Relaxed crystal structures

MoO2 (I41/amd), relaxed in r2SCAN:
{"group": "I4_1/amd", "origin": 1, "cell": {"a": 3.95, "c": 8.229}, "sites": [["Mo", "4a", 0, 0, 0], ["O", "8e", 0, 0, 0.2533]]}

NbO2 (Pbcn), relaxed in PBEsol:
{"group": "Pbcn", "cell": {"a": 4.842, "b": 5.646, "c": 5.102}, "sites": [["Nb", "4c", 0, 0.1386, 0.25], ["O", "8d", 0.2748, 0.3491, 0.0894]]}

AuO2 (P42/mnm), relaxed in PBEsol:
{"group": "P4_2/mnm", "cell": {"a": 4.557, "c": 3.385}, "sites": [["Au", "2a", 0, 0, 0], ["O", "4f", 0.3119, 0.3119, 0]]}

TcO2 (P21/c), relaxed in r2SCAN:
{"group": "P2_1/c", "cell": {"a": 5.7, "b": 4.804, "c": 5.532, "beta": 121.3}, "sites": [["Tc", "4e", 0.2375, 0.9921, 0.0167], ["O", "4e", 0.1139, 0.2014, 0.2349], ["O", "4e", 0.3938, 0.6838, 0.2994]]}
